Relaxed structures: Pnma CaSc2O4(100) on R3m MoS2(0001)

1 cell of CaSc2O4(100) on 4 of MoS2(0001), with [010] along [1-210]; the film is strained by +1.2% and −0.9% in the plane and +0.0% along its normal. The learned potential PET-MAD placed the film on the substrate, for up to three pairs of terminations. DFT then relaxed up to 6 Å on each side of the interface, with the rest of the substrate held and the rest of the film rigid, and the same atoms of each slab alone.

The interface (8 Ca, 16 Mo, 32 O, 32 S and 16 Sc atoms), relaxed in r2SCAN+rVV10:
104
Lattice="3.1776 0 0 0 11.0074 0 0 0 56" pbc="T T F"
S 1.587 0.926 6.915
S 3.175 3.678 6.915
S 1.587 6.43 6.915
S 3.175 9.182 6.915
Mo 3.175 0.008 8.47
Mo 1.586 2.76 8.47
Mo 3.175 5.512 8.47
Mo 1.586 8.264 8.47
S 1.587 0.927 10.024
S 3.176 3.679 10.024
S 1.587 6.431 10.024
S 3.176 9.183 10.024
S 0 0 13.058
S 1.589 2.752 13.058
S 0 5.504 13.058
S 1.589 8.255 13.058
Mo 0 1.835 14.613
Mo 1.589 4.586 14.613
Mo 0 7.338 14.613
Mo 1.589 10.09 14.613
S 0 0 16.168
S 1.589 2.752 16.168
S 0 5.504 16.168
S 1.589 8.255 16.168
S 0 1.835 19.261
S 1.589 4.586 19.261
S 0 7.338 19.261
S 1.589 10.09 19.261
Mo 1.589 0.917 20.815
Mo 0 3.669 20.815
Mo 1.589 6.421 20.815
Mo 0 9.173 20.815
S 0 1.835 22.371
S 1.589 4.586 22.371
S 0 7.338 22.371
S 1.589 10.09 22.371
S 1.596 0.886 25.4
S 0.007 3.657 25.411
S 1.596 6.421 25.434
S 0.007 9.146 25.438
Mo 1.596 2.709 26.951
Mo 0.007 5.5 26.976
Mo 1.596 8.247 27
Mo 0.007 10.991 26.967
S 1.596 0.884 28.527
S 0.007 3.645 28.483
S 1.596 6.406 28.551
S 0.007 9.174 28.559
Ca 1.599 3.101 30.966
O 0.011 1.423 31.108
O 0.011 4.645 31.738
Sc 1.599 0.555 32.288
O 1.599 9.585 32.254
Sc 1.6 6.048 32.376
O 0.011 7.155 32.828
O 1.6 2.55 33.224
Sc 0.011 9.148 33.471
O 0.011 0.239 33.719
Sc 0.011 3.671 33.803
O 1.6 5.144 34.151
O 1.6 8.475 34.929
Ca 0.011 6.667 35.322
Ca 1.599 0.99 35.359
O 0.012 2.996 35.724
O 0.01 10.646 36.503
O 1.6 5.729 36.928
Sc 1.6 9.198 36.932
Sc 1.601 3.654 36.993
O 0.011 8.014 37.487
O 1.6 1.758 37.865
Sc 0.011 0.575 38.42
O 0.012 4.042 38.423
Sc 0.011 6.116 38.358
O 1.6 10.132 38.847
O 1.599 6.779 39.642
Ca 0.011 8.732 39.984
Ca 1.601 3.225 40.078
O 0.009 1.274 40.419
O 0.011 4.63 41.215
Sc 1.599 6.078 41.641
O 1.599 9.546 41.639
Sc 1.599 0.613 41.706
O 0.011 7.261 42.198
O 1.599 2.51 42.575
O 0.009 0.226 43.135
Sc 0.01 3.694 43.13
Sc 0.011 9.158 43.07
O 1.599 5.143 43.559
O 1.6 8.505 44.339
Ca 1.598 1.176 44.746
Ca 0.012 6.483 44.723
O 0.012 2.968 45.113
O 0.01 10.64 45.918
O 1.602 5.756 46.35
Sc 1.601 9.164 46.264
Sc 1.602 3.657 46.582
O 0.012 8.063 46.842
O 1.6 1.644 47.209
Sc 0.011 0.546 47.68
O 0.013 4.079 47.773
Sc 0.011 6.052 47.806
O 1.601 10.162 48.393
O 1.602 6.956 48.963
Ca 0.015 8.58 49.108

The strained slab of Pnma CaSc2O4(100) alone (8 Ca, 32 O and 16 Sc atoms), relaxed in r2SCAN+rVV10:
56
Lattice="3.1776 0 0 0 11.0074 0 0 0 32" pbc="T T F"
Ca 1.604 3.07 6.928
O 0.015 1.443 7.067
O 0.015 4.647 7.638
Sc 1.601 0.544 8.229
O 1.602 9.574 8.247
Sc 1.603 6.038 8.348
O 0.014 7.138 8.812
O 1.603 2.548 9.177
Sc 0.013 9.147 9.451
O 0.014 0.24 9.682
Sc 0.015 3.651 9.77
O 1.603 5.123 10.108
O 1.603 8.459 10.908
Ca 1.603 0.971 11.317
Ca 0.014 6.658 11.29
O 0.015 2.983 11.686
O 0.014 10.631 12.471
O 1.603 5.715 12.896
Sc 1.603 9.183 12.9
Sc 1.604 3.639 12.961
O 0.014 8 13.455
O 1.603 1.744 13.833
Sc 0.014 6.102 14.326
Sc 0.015 0.56 14.388
O 0.016 4.028 14.391
O 1.603 10.118 14.815
O 1.603 6.764 15.61
Ca 1.604 3.21 16.046
Ca 0.014 8.717 15.952
O 0.012 1.26 16.387
O 0.015 4.616 17.183
Sc 1.603 6.063 17.609
O 1.603 9.531 17.607
Sc 1.602 0.599 17.674
O 0.014 7.247 18.166
O 1.603 2.495 18.543
Sc 0.015 9.144 19.038
O 0.013 0.211 19.103
Sc 0.013 3.679 19.098
O 1.603 5.128 19.527
O 1.603 8.491 20.306
Ca 1.602 1.161 20.713
Ca 0.015 6.468 20.691
O 0.015 2.953 21.081
O 0.014 10.625 21.886
Sc 1.604 9.15 22.232
O 1.605 5.741 22.318
Sc 1.606 3.642 22.55
O 0.015 8.048 22.81
O 1.603 1.63 23.177
Sc 0.015 0.532 23.648
O 0.016 4.064 23.741
Sc 0.015 6.037 23.774
O 1.604 10.147 24.361
O 1.605 6.941 24.931
Ca 0.018 8.566 25.076
